Relaxed structures from a DFT study of an O vacancy in amorphous In-Ga-Zn oxide (In:Ga:Zn = 1:3:2)

They can include metastable forms and reference structures, such as a clean host or a free molecule. Learned potentials proposed many of the starting structures, and made any amorphous part.

A periodic cell (Ga36In12O95Zn24, charge +2), relaxed in HSE06:
167
Lattice="12.7676 0 0 0 12.7676 0 0 0 12.7676" pbc="T T T"
O 8.879 6.626 0.079
O 3.598 4.344 0.286
O 11.339 0.304 0.377
Ga 9.022 3.712 0.438
In 12.238 4.372 0.493
O 5.664 6.295 0.5
Ga 7.205 7.359 0.455
O 7.22 9.315 0.809
O 4.01 8.646 0.988
Zn 9.453 0.177 1.051
O 6.607 0.771 1.131
Ga 8.885 10.1 1.112
Ga 12.545 1.416 1.202
Ga 2.31 9.377 1.21
O 8.981 2.029 1.342
O 0.718 8.395 1.285
O 10.165 8.768 1.345
Ga 11.901 9.437 1.255
O 6.548 3.771 1.464
O 2.19 6.117 1.633
O 11.857 6.062 1.67
Ga 5.453 12.289 1.685
Zn 2.48 12.485 1.707
Zn 4.389 6.9 1.948
Zn 5.585 9.469 1.924
Ga 7.255 2.198 2.021
O 2.432 2.722 2.026
O 11.899 2.946 2.035
O 9.392 4.487 2.146
In 9.711 6.624 2.074
O 0.784 0.449 2.384
Ga 2.836 4.426 2.422
Ga 0.602 6.819 2.378
O 7.537 6.968 2.354
O 9.064 11.398 2.447
O 2.305 10.677 2.467
O 4.114 0.182 2.74
Zn 6.461 5.198 2.7
O 11.953 10.272 2.868
O 5.929 11.047 2.935
O 4.328 5.287 3.113
Ga 10.534 3.43 3.183
O 5.269 8.183 3.33
Zn 1.974 1.726 3.656
In 0.774 11.427 3.727
O 7.081 2.019 3.84
O 1.623 4.952 3.886
Zn 7.589 11.021 3.897
Zn 10.416 11.329 3.852
O 9.949 7.176 4.039
O 0.206 7.603 3.993
Zn 11.295 8.557 4.016
Ga 6.921 7.614 4.082
O 10.099 1.922 4.211
Ga 4.059 12.074 4.412
O 11.332 4.445 4.527
O 6.742 5.809 4.535
O 7.807 9.168 4.551
Zn 3.302 5.866 4.681
O 2.914 7.749 4.706
O 2.259 12.683 4.684
Zn 5.36 1.895 4.759
O 11.912 12.238 4.798
Ga 8.46 1.389 4.852
Ga 0.34 4.142 4.912
Ga 4.396 8.795 4.88
O 3.528 2.498 4.951
O 8.643 12.268 4.998
O 0.628 2.309 5.053
Zn 9.96 5.709 5.331
Ga 1.28 8.257 5.319
O 10.657 9.901 5.255
O 3.768 10.442 5.262
O 5.424 0.054 5.435
In 11.629 1.322 5.579
O 1.007 10.095 5.555
O 5.714 8.018 5.862
O 8.681 4.339 5.961
Ga 6.934 4.803 6.028
In 9.107 8.862 6.107
Zn 2.395 1.166 6.337
O 5.756 3.338 6.298
Ga 3.856 3.504 6.492
O 3.325 5.273 6.525
In 11.914 10.982 6.621
O 8.386 1.574 6.699
O 0.439 4.672 6.737
Ga 2.352 10.99 6.654
O 9.726 7.078 6.792
Ga 8.773 12.251 6.89
O 1.072 7.466 6.952
O 3.366 12.43 7.132
O 10.571 12.583 7.212
O 11.325 2.338 7.33
Ga 5.21 12.352 7.312
Zn 9.357 3.235 7.407
Ga 1.764 5.827 7.37
O 0.803 12.145 7.389
Zn 6.711 2.059 7.627
O 6.416 5.71 7.589
Ga 5.788 7.449 7.551
O 8.871 10.334 7.585
O 2.886 2.551 7.704
O 7.137 12.151 7.685
Ga 12.139 3.841 7.957
O 5.243 10.531 8.017
O 11.748 9.52 8.053
O 2.381 9.872 8.174
O 10.471 4.615 8.345
O 7.09 8.477 8.412
Zn 0.725 8.78 8.407
Ga 7.08 10.41 8.403
O 5.35 1.088 8.471
O 4.336 7.657 8.642
In 10.028 6.618 8.708
Zn 10.91 0.911 8.836
O 7.568 3.307 8.924
Ga 4.016 9.482 8.913
Zn 10.245 9.995 9.119
O 1.847 5.744 9.178
Ga 1.179 12.284 9.174
Ga 6.858 4.987 9.265
In 3.75 1.774 9.496
O 12.601 3.731 9.728
Zn 3.76 6.091 9.746
O 8.198 6.145 9.782
O 9.946 2.192 9.946
O 2.84 12.631 9.866
O 12.676 0.794 9.963
O 10.195 11.814 10.016
Ga 7.717 7.948 10.059
O 9.548 8.364 10.071
O 7.468 10.563 10.244
Zn 10.711 3.997 10.321
O 5.344 5.002 10.282
O 11.384 6.252 10.326
O 0.706 8.1 10.263
O 0.402 11.03 10.255
Ga 8.219 2.392 10.443
Ga 0.502 6.253 10.376
Ga 0.61 2.38 10.67
O 2.382 2.695 10.689
O 4.391 9.815 10.712
O 7.623 0.706 10.884
Ga 8.557 11.902 10.863
Ga 0.667 9.549 11.314
O 3.179 6.886 11.418
In 11.72 12.017 11.442
Zn 10.123 7.043 11.541
O 6.556 8.084 11.457
In 3.408 11.533 11.529
O 4.882 2.246 11.612
Zn 6.277 10.134 11.728
O 7.754 3.561 11.819
Zn 4.532 8.098 11.84
Zn 6.067 0.824 12.015
O 0.804 5.397 11.986
O 10.495 4.163 12.217
In 5.652 4.267 12.293
O 2.079 10.126 12.321
O 11.952 10.06 12.319
O 0.463 2.493 12.553
Ga 2.497 5.735 12.581
O 9.017 11.443 12.586
O 5.288 11.639 12.644
O 2.747 0.309 12.734
In 2.948 2.354 12.697

A periodic cell (Ga36In12O95Zn24, charge +2), relaxed in r2SCAN:
167
Lattice="12.7676 0 0 0 12.7676 0 0 0 12.7676" pbc="T T T"
O 3.683 4.307 0.241
O 8.77 6.44 0.176
O 11.294 0.329 0.338
Ga 8.896 3.879 0.495
In 12.251 4.381 0.542
Ga 7.172 7.367 0.496
O 5.618 6.328 0.563
O 7.197 9.335 0.813
Zn 9.422 0.222 1.005
O 4.039 8.718 0.962
O 6.569 0.846 1.117
Ga 8.861 10.124 1.101
Ga 12.51 1.403 1.172
O 0.672 8.455 1.217
Ga 2.312 9.372 1.174
Ga 11.845 9.455 1.216
O 9.011 2.09 1.286
O 6.787 3.881 1.41
O 10.116 8.766 1.353
O 11.889 6.086 1.717
O 2.325 6.378 1.702
Ga 5.464 12.308 1.674
Zn 2.479 12.447 1.655
Zn 5.559 9.488 1.942
Ga 7.311 2.223 2.01
Zn 4.275 6.881 1.992
O 2.434 2.647 2.074
O 11.94 2.933 2.071
In 9.719 6.665 2.134
O 9.453 4.526 2.223
O 0.733 0.368 2.322
Ga 0.661 6.894 2.327
O 7.547 7.027 2.395
O 9.061 11.441 2.424
O 2.323 10.66 2.468
O 4.094 0.187 2.707
Zn 6.476 5.255 2.706
O 11.922 10.27 2.85
O 5.944 11.074 2.938
Ga 3.119 3.95 3.103
Ga 10.576 3.444 3.22
O 4.419 5.258 3.213
O 5.241 8.181 3.342
Zn 1.76 1.585 3.59
In 0.777 11.371 3.714
O 7.124 2.07 3.825
Zn 10.413 11.364 3.835
Zn 7.609 11.042 3.882
O 1.736 4.904 4.028
O 0.243 7.629 3.976
Zn 11.331 8.587 3.999
O 9.974 7.217 4.11
Ga 6.907 7.642 4.114
O 10.126 1.917 4.209
Ga 4.055 12.143 4.399
O 3.667 2.851 4.639
O 11.386 4.434 4.587
O 6.797 5.83 4.56
O 7.793 9.207 4.56
Zn 5.413 1.969 4.734
Zn 3.39 5.978 4.744
O 2.245 12.728 4.681
O 2.929 7.808 4.783
O 11.938 12.247 4.779
Ga 8.479 1.42 4.863
Ga 4.425 8.841 4.897
Ga 0.39 4.129 4.99
O 8.657 12.29 4.98
O 0.66 2.266 5.119
O 10.672 9.927 5.238
O 3.801 10.495 5.251
O 5.395 0.159 5.425
Zn 9.995 5.7 5.358
Ga 1.264 8.242 5.359
In 11.597 1.309 5.632
O 1.03 10.101 5.58
O 8.717 4.297 5.923
O 5.719 8.012 5.881
Ga 6.976 4.805 6.039
In 9.141 8.831 6.077
O 5.773 3.339 6.307
Ga 3.856 3.519 6.415
Zn 2.115 1.03 6.462
O 3.381 5.302 6.578
Ga 2.428 10.933 6.649
In 11.936 10.992 6.609
O 8.404 1.573 6.713
O 0.488 4.656 6.803
O 9.742 7.047 6.809
Ga 8.773 12.235 6.874
O 1.054 7.449 6.99
O 3.369 12.413 7.126
O 10.582 12.6 7.188
Ga 5.212 12.369 7.305
O 11.319 2.357 7.381
Zn 9.36 3.269 7.433
Ga 1.81 5.833 7.426
O 0.813 12.263 7.363
Zn 6.731 2.07 7.631
O 2.899 2.478 7.554
O 6.524 5.718 7.617
Ga 5.805 7.425 7.577
O 8.874 10.338 7.55
O 7.12 12.136 7.653
Ga 12.138 3.87 8.002
O 11.761 9.51 8.025
O 5.231 10.516 7.998
O 2.382 9.863 8.185
O 10.471 4.644 8.386
O 7.097 8.456 8.441
Zn 0.724 8.775 8.441
Ga 7.076 10.383 8.379
O 5.371 1.096 8.469
O 4.324 7.631 8.64
In 10.156 6.717 8.743
Zn 10.892 0.907 8.842
O 7.649 3.312 8.903
Ga 4.029 9.457 8.929
Zn 10.252 10.013 9.095
O 1.888 5.726 9.234
Ga 1.184 12.283 9.173
Ga 6.972 5.009 9.305
In 3.764 1.793 9.476
O 12.609 3.733 9.771
Zn 3.79 6.082 9.803
O 2.851 12.632 9.839
O 8.325 6.14 9.894
O 12.675 0.787 9.966
O 9.99 2.151 10.047
O 9.598 8.413 9.999
O 10.17 11.845 9.957
Ga 7.803 7.975 10.088
O 7.449 10.554 10.23
O 0.364 11 10.183
Zn 10.727 3.943 10.342
O 5.413 5.041 10.261
O 0.756 8.103 10.286
O 11.457 6.229 10.363
Ga 8.237 2.388 10.456
Ga 0.582 6.255 10.473
Ga 0.617 2.365 10.68
O 2.383 2.704 10.657
O 4.403 9.79 10.726
Ga 8.538 11.898 10.833
O 7.61 0.709 10.859
Ga 0.64 9.565 11.32
In 11.696 12.037 11.401
O 4.892 2.238 11.54
O 3.188 6.85 11.477
O 6.594 8.056 11.467
In 3.432 11.539 11.513
Zn 10.022 6.386 11.595
Zn 6.278 10.108 11.736
O 7.758 3.628 11.751
Zn 4.558 8.058 11.872
Zn 6.047 0.812 11.979
O 0.866 5.393 12.09
O 10.444 4.337 12.24
In 5.67 4.297 12.261
O 11.913 10.11 12.294
O 2.046 10.192 12.315
O 0.458 2.496 12.557
O 8.995 11.464 12.565
O 5.319 11.665 12.624
O 2.737 0.332 12.706
In 2.961 2.384 12.7
Ga 2.565 5.726 12.744

A periodic cell (Ga36In12O95Zn24, charge +2), relaxed in HSE06:
167
Lattice="12.7676 0 0 0 12.7676 0 0 0 12.7676" pbc="T T T"
O 3.678 4.302 0.216
O 8.795 6.501 0.167
O 11.307 0.331 0.323
Ga 8.913 3.845 0.487
In 12.245 4.387 0.533
Ga 7.176 7.369 0.49
O 5.646 6.301 0.597
O 7.21 9.329 0.799
Zn 9.444 0.209 1.01
O 4.034 8.718 0.972
O 6.534 0.862 1.127
Ga 8.869 10.119 1.098
Ga 12.513 1.411 1.161
O 0.675 8.471 1.216
Ga 2.314 9.385 1.18
Ga 11.853 9.471 1.225
O 9 2.074 1.284
O 6.782 3.869 1.407
O 10.133 8.779 1.358
O 11.892 6.091 1.697
O 2.311 6.378 1.686
Ga 5.469 12.297 1.679
Zn 2.478 12.47 1.673
Zn 5.579 9.469 1.94
Ga 7.304 2.223 2.009
O 11.928 2.938 2.05
Zn 4.262 6.879 1.986
O 2.459 2.633 2.074
In 9.717 6.664 2.125
O 9.463 4.522 2.199
O 0.721 0.379 2.322
Ga 0.655 6.906 2.308
O 7.559 7.039 2.394
O 9.084 11.426 2.425
O 2.296 10.672 2.462
O 4.102 0.147 2.723
Zn 6.459 5.276 2.672
O 11.936 10.274 2.861
O 5.99 11.06 2.907
Ga 3.121 3.935 3.113
Ga 10.581 3.45 3.213
O 4.399 5.257 3.208
O 5.248 8.179 3.347
Zn 1.732 1.595 3.592
In 0.776 11.379 3.72
O 7.129 2.056 3.822
Zn 10.43 11.35 3.842
Zn 7.63 11.019 3.88
O 1.734 4.879 4.032
O 0.26 7.636 3.964
Zn 11.337 8.577 4.006
O 9.989 7.203 4.088
Ga 6.912 7.636 4.112
O 10.123 1.931 4.213
Ga 4.035 12.152 4.427
O 6.787 5.828 4.547
O 3.675 2.851 4.645
O 11.384 4.439 4.574
O 7.808 9.186 4.581
Zn 5.422 1.969 4.741
Zn 3.365 5.969 4.742
O 2.232 12.737 4.681
O 2.936 7.806 4.801
O 11.944 12.252 4.792
Ga 8.482 1.409 4.856
Ga 4.43 8.835 4.897
Ga 0.378 4.13 4.993
O 8.661 12.287 4.981
O 0.632 2.272 5.113
O 10.687 9.921 5.25
O 3.798 10.487 5.241
O 5.383 0.161 5.435
Zn 9.995 5.711 5.36
Ga 1.268 8.246 5.354
In 11.586 1.313 5.625
O 1.034 10.104 5.58
O 8.705 4.329 5.945
O 5.72 8.019 5.886
Ga 6.962 4.816 6.032
In 9.155 8.844 6.09
O 5.766 3.347 6.308
Ga 3.849 3.513 6.415
Zn 2.113 1.008 6.479
O 3.353 5.286 6.579
In 11.941 11.008 6.613
O 8.394 1.574 6.7
Ga 2.433 10.912 6.652
O 0.47 4.655 6.805
O 9.781 7.076 6.814
Ga 8.772 12.235 6.871
O 1.048 7.449 6.981
O 3.375 12.388 7.113
O 10.576 12.601 7.187
Ga 5.215 12.363 7.308
O 11.311 2.357 7.366
Zn 9.348 3.267 7.428
Ga 1.789 5.831 7.424
O 0.819 12.263 7.378
Zn 6.72 2.074 7.626
O 2.909 2.461 7.554
O 6.503 5.721 7.611
Ga 5.808 7.436 7.579
O 8.873 10.337 7.552
O 7.124 12.131 7.648
Ga 12.125 3.862 8.001
O 11.779 9.557 8.04
O 5.24 10.519 8.005
O 2.393 9.849 8.182
O 10.465 4.637 8.387
O 7.094 8.463 8.449
Zn 0.723 8.773 8.44
Ga 7.082 10.388 8.386
O 5.363 1.09 8.465
In 10.117 6.688 8.745
O 4.339 7.641 8.652
Zn 10.897 0.91 8.842
O 7.627 3.308 8.907
Ga 4.037 9.463 8.93
Zn 10.246 9.996 9.1
O 1.875 5.741 9.23
Ga 1.186 12.285 9.183
Ga 6.947 5.003 9.292
In 3.764 1.777 9.475
O 12.602 3.711 9.76
Zn 3.788 6.086 9.803
O 2.855 12.625 9.845
O 8.295 6.135 9.871
O 12.678 0.785 9.97
O 9.972 2.158 10.026
O 9.584 8.387 9.998
O 10.176 11.837 9.976
Ga 7.786 7.962 10.092
O 7.458 10.565 10.231
O 0.383 11.015 10.211
Zn 10.727 3.937 10.343
O 5.409 5.031 10.27
O 11.456 6.234 10.343
O 0.746 8.113 10.296
Ga 8.226 2.389 10.453
Ga 0.576 6.269 10.472
Ga 0.619 2.362 10.681
O 2.385 2.674 10.656
O 4.401 9.811 10.723
Ga 8.545 11.903 10.841
O 7.616 0.71 10.867
Ga 0.65 9.572 11.331
In 11.702 12.034 11.399
O 4.894 2.239 11.536
O 3.198 6.841 11.483
O 6.576 8.055 11.469
In 3.432 11.549 11.523
Zn 10.058 6.433 11.605
Zn 6.287 10.116 11.732
O 7.763 3.618 11.758
Zn 4.523 8.098 11.863
Zn 6.051 0.816 11.988
O 0.858 5.398 12.082
O 10.445 4.345 12.236
In 5.67 4.293 12.264
O 11.931 10.124 12.306
O 2.068 10.182 12.311
O 0.452 2.506 12.552
O 8.989 11.462 12.571
O 5.313 11.664 12.629
O 2.755 0.337 12.717
In 2.979 2.38 12.691
Ga 2.558 5.718 12.736

A periodic cell (Ga36In12O95Zn24), relaxed in r2SCAN:
167
Lattice="12.7676 0 0 0 12.7676 0 0 0 12.7676" pbc="T T T"
Ga 2.375 5.871 0.021
O 8.773 6.419 0.068
O 3.541 4.411 0.335
Ga 8.886 4.447 0.311
O 11.355 0.322 0.372
Ga 7.188 7.408 0.507
In 12.287 4.465 0.573
O 5.743 6.249 0.721
O 4.295 9.016 0.778
O 7.225 9.367 0.767
O 0.493 8.448 1.011
O 6.697 0.873 1.146
Ga 2.369 9.144 1.138
Ga 8.849 10.171 1.109
Zn 9.521 0.203 1.173
Ga 12.624 1.391 1.158
Ga 11.761 9.457 1.181
O 10.038 8.766 1.285
O 6.698 3.831 1.418
O 2.529 7.26 1.512
O 1.294 5.156 1.589
O 11.671 6.272 1.603
Zn 2.499 12.301 1.641
O 9.193 1.999 1.739
Ga 5.57 12.345 1.694
O 11.951 2.885 1.998
Zn 4.382 7.03 1.963
Zn 5.636 9.582 1.969
Ga 7.404 2.28 2.055
O 2.604 2.529 2.079
O 9.389 4.562 2.147
Ga 0.607 6.895 2.135
In 9.732 6.725 2.208
O 0.812 0.355 2.349
O 7.654 7.136 2.409
O 2.262 10.503 2.401
Ga 2.716 4.29 2.479
O 9.079 11.369 2.515
Zn 6.279 5.239 2.629
O 4.116 0.061 2.695
Ga 10.387 3.119 2.927
O 11.872 10.184 2.869
O 4.225 5.278 3.041
O 6.072 11.118 2.984
O 5.308 8.229 3.345
Zn 2.017 1.564 3.647
In 0.768 11.319 3.665
O 7.093 2.034 3.877
O 0.299 7.572 3.865
Zn 10.41 11.233 3.92
Zn 7.661 10.896 4.024
O 1.823 4.692 4.136
Ga 6.95 7.625 4.145
Zn 11.397 8.505 4.069
O 10.092 1.826 4.293
O 10.012 7.111 4.319
O 11.362 4.193 4.358
Ga 4.118 12.038 4.397
O 6.677 5.788 4.472
Zn 3.379 5.796 4.707
O 7.915 9.088 4.739
O 2.28 12.55 4.674
Zn 5.394 1.879 4.787
O 2.975 7.673 4.821
O 11.926 12.146 4.8
Ga 8.441 1.309 4.887
Ga 0.347 3.981 4.887
Ga 4.418 8.759 4.916
O 3.557 2.386 4.999
Zn 10.003 5.353 5.044
O 0.691 2.139 5.13
O 8.663 12.201 5.078
Ga 1.302 8.199 5.271
O 10.681 9.78 5.337
O 3.812 10.415 5.263
O 5.485 0.017 5.431
O 1.014 10.04 5.529
In 11.619 1.239 5.62
O 5.739 7.971 5.89
O 8.658 4.405 5.982
Ga 6.884 4.821 6.004
Zn 2.313 1.159 6.336
O 5.756 3.34 6.322
In 9.263 8.593 6.311
Ga 3.834 3.467 6.504
O 3.396 5.265 6.591
In 11.935 10.937 6.646
Ga 2.365 11.011 6.576
O 8.393 1.59 6.728
O 0.437 4.641 6.683
O 0.996 7.438 6.914
Ga 8.811 12.169 6.96
O 3.376 12.449 7.108
O 10.607 12.581 7.231
O 11.309 2.348 7.339
Ga 1.767 5.81 7.318
Ga 5.225 12.357 7.306
Zn 9.345 3.241 7.413
O 0.814 12.16 7.36
O 6.476 5.737 7.598
Ga 5.779 7.452 7.605
Zn 6.741 2.058 7.663
O 2.834 2.545 7.72
O 8.892 10.306 7.654
O 7.163 12.174 7.748
Ga 12.121 3.874 7.922
O 5.264 10.53 7.96
O 11.743 9.516 8.124
O 2.378 9.886 8.109
O 10.458 4.705 8.198
In 10.002 6.767 8.415
Zn 0.747 8.776 8.393
O 5.351 1.103 8.463
O 7.045 8.491 8.511
Ga 7.09 10.417 8.453
O 4.294 7.67 8.647
Zn 10.908 0.965 8.848
O 7.612 3.335 8.923
Ga 4.009 9.513 8.869
O 1.843 5.792 9.129
Zn 10.239 9.986 9.224
Ga 1.209 12.286 9.155
Ga 6.91 5.018 9.293
In 3.746 1.78 9.499
O 12.604 3.787 9.688
Zn 3.714 6.091 9.787
O 8.293 6.17 9.76
O 12.7 0.837 9.919
O 2.87 12.622 9.851
O 10.02 2.319 9.963
O 10.163 11.891 10.009
O 11.341 6.311 10.115
Ga 7.74 7.951 10.128
O 0.723 8.15 10.244
Zn 10.741 4.183 10.278
O 5.367 5.054 10.277
Ga 0.471 6.308 10.307
O 9.515 8.457 10.274
O 7.427 10.641 10.302
O 0.428 11.053 10.255
Ga 8.296 2.494 10.489
Ga 0.617 2.44 10.641
O 4.43 9.872 10.646
O 2.396 2.744 10.672
O 7.661 0.822 10.915
Ga 8.539 11.975 10.902
Ga 0.601 9.555 11.367
In 11.74 12.099 11.399
O 3.249 6.827 11.496
Zn 10.063 6.883 11.456
O 6.536 8.021 11.5
O 4.873 2.292 11.641
In 3.41 11.513 11.554
O 7.751 3.735 11.767
Zn 4.475 8.188 11.775
Zn 6.264 10.143 11.795
O 0.756 5.526 11.909
Zn 6.079 0.882 12.029
O 10.521 4.4 12.186
In 5.561 4.319 12.31
O 2.092 10.055 12.293
O 11.83 10.156 12.256
O 0.512 2.504 12.523
O 8.973 11.565 12.646
O 5.353 11.768 12.62
O 2.677 0.295 12.712
In 2.912 2.378 12.714

A periodic cell (Ga36In12O95Zn24), relaxed in HSE06:
167
Lattice="12.7676 0 0 0 12.7676 0 0 0 12.7676" pbc="T T T"
Ga 2.373 5.88 0.015
O 8.808 6.435 0.042
O 3.524 4.417 0.326
Ga 8.96 4.483 0.265
O 11.357 0.334 0.358
Ga 7.208 7.398 0.506
In 12.309 4.469 0.57
O 5.774 6.234 0.744
O 7.245 9.362 0.748
O 4.299 9.004 0.793
O 0.497 8.452 1.013
Ga 12.624 1.398 1.147
Ga 2.372 9.148 1.143
Ga 8.862 10.164 1.104
Zn 9.521 0.199 1.18
O 6.738 0.823 1.163
Ga 11.774 9.464 1.197
O 10.058 8.768 1.279
O 6.544 3.748 1.468
O 2.524 7.263 1.503
O 1.291 5.168 1.582
O 11.673 6.269 1.594
Zn 2.502 12.32 1.652
Ga 5.585 12.322 1.703
O 9.182 1.987 1.769
O 11.935 2.889 1.973
Zn 4.382 7.036 1.951
Zn 5.669 9.554 1.965
Ga 7.391 2.267 2.056
O 2.605 2.531 2.065
O 9.37 4.56 2.106
Ga 0.604 6.901 2.13
In 9.744 6.721 2.206
O 0.803 0.361 2.342
O 7.692 7.172 2.396
O 2.239 10.512 2.392
Ga 2.709 4.291 2.458
O 9.098 11.348 2.516
Zn 6.221 5.189 2.648
O 4.133 0.032 2.7
Ga 10.376 3.117 2.909
O 11.887 10.185 2.881
O 4.194 5.291 3.04
O 6.101 11.093 2.969
O 5.323 8.218 3.349
Zn 1.999 1.584 3.641
In 0.77 11.329 3.667
O 7.095 2.027 3.885
O 0.31 7.579 3.862
Zn 10.425 11.221 3.923
Zn 7.677 10.88 4.025
O 1.799 4.676 4.113
Ga 6.971 7.617 4.127
Zn 11.399 8.494 4.083
O 10.089 1.844 4.305
O 11.347 4.201 4.332
O 10.024 7.097 4.299
Ga 4.099 12.04 4.409
O 6.696 5.783 4.459
Zn 3.323 5.803 4.695
O 2.273 12.565 4.659
Zn 5.394 1.878 4.789
O 2.977 7.686 4.823
O 7.923 9.069 4.76
O 11.931 12.151 4.808
Ga 8.442 1.312 4.891
Ga 0.325 3.984 4.875
Ga 4.429 8.757 4.913
O 3.555 2.386 5.001
O 0.665 2.148 5.116
Zn 9.999 5.351 5.053
O 8.661 12.207 5.078
Ga 1.307 8.212 5.268
O 10.688 9.776 5.349
O 3.807 10.409 5.257
O 5.466 0.017 5.433
O 1.02 10.048 5.528
In 11.609 1.242 5.608
O 5.738 7.968 5.891
O 8.649 4.439 6.024
Ga 6.876 4.835 6.009
Zn 2.328 1.151 6.317
O 5.746 3.355 6.322
In 9.268 8.608 6.328
Ga 3.826 3.47 6.497
O 3.362 5.254 6.577
In 11.935 10.949 6.644
Ga 2.363 10.995 6.594
O 8.38 1.599 6.728
O 0.424 4.643 6.671
O 0.993 7.442 6.902
Ga 8.807 12.169 6.953
O 3.375 12.435 7.097
O 10.599 12.58 7.228
O 11.313 2.341 7.325
Ga 1.748 5.813 7.314
Ga 5.225 12.35 7.3
Zn 9.343 3.239 7.429
O 0.817 12.137 7.377
O 6.447 5.742 7.601
Ga 5.781 7.467 7.605
Zn 6.729 2.073 7.67
O 2.838 2.533 7.706
O 8.884 10.311 7.653
O 7.16 12.17 7.734
Ga 12.129 3.858 7.911
O 5.265 10.533 7.971
O 11.747 9.544 8.121
O 2.387 9.871 8.115
O 10.479 4.708 8.187
In 9.985 6.744 8.405
Zn 0.739 8.778 8.392
O 5.342 1.094 8.457
O 7.042 8.502 8.518
Ga 7.089 10.426 8.46
O 4.308 7.678 8.659
Zn 10.911 0.969 8.849
Ga 4.016 9.515 8.879
O 7.575 3.34 8.953
O 1.831 5.807 9.123
Zn 10.233 9.994 9.213
Ga 1.193 12.274 9.169
Ga 6.885 5.027 9.294
In 3.72 1.739 9.465
O 12.617 3.759 9.671
O 8.28 6.173 9.733
Zn 3.714 6.097 9.794
O 12.697 0.829 9.928
O 9.99 2.346 9.916
O 2.861 12.596 9.853
O 10.162 11.899 10.023
O 11.341 6.323 10.104
Ga 7.735 7.943 10.125
Zn 10.764 4.187 10.259
O 5.373 5.061 10.311
Ga 0.471 6.325 10.308
O 0.704 8.164 10.251
O 9.498 8.476 10.276
O 7.425 10.667 10.301
O 0.419 11.058 10.28
Ga 8.288 2.508 10.505
Ga 0.626 2.428 10.643
O 2.41 2.696 10.665
O 4.432 9.881 10.653
O 7.672 0.834 10.938
Ga 8.54 11.986 10.912
Ga 0.61 9.562 11.382
In 11.728 12.087 11.408
O 3.249 6.837 11.497
Zn 10.102 6.967 11.451
O 6.543 8.014 11.504
In 3.416 11.513 11.564
O 4.885 2.298 11.682
O 7.772 3.726 11.821
Zn 4.476 8.197 11.781
Zn 6.272 10.146 11.792
O 0.758 5.537 11.903
Zn 6.089 0.887 12.061
O 10.576 4.378 12.166
In 5.556 4.307 12.338
O 2.109 10.049 12.292
O 11.847 10.163 12.277
O 0.526 2.502 12.518
O 8.989 11.559 12.646
O 5.35 11.762 12.629
O 2.7 0.294 12.714
In 2.931 2.372 12.708
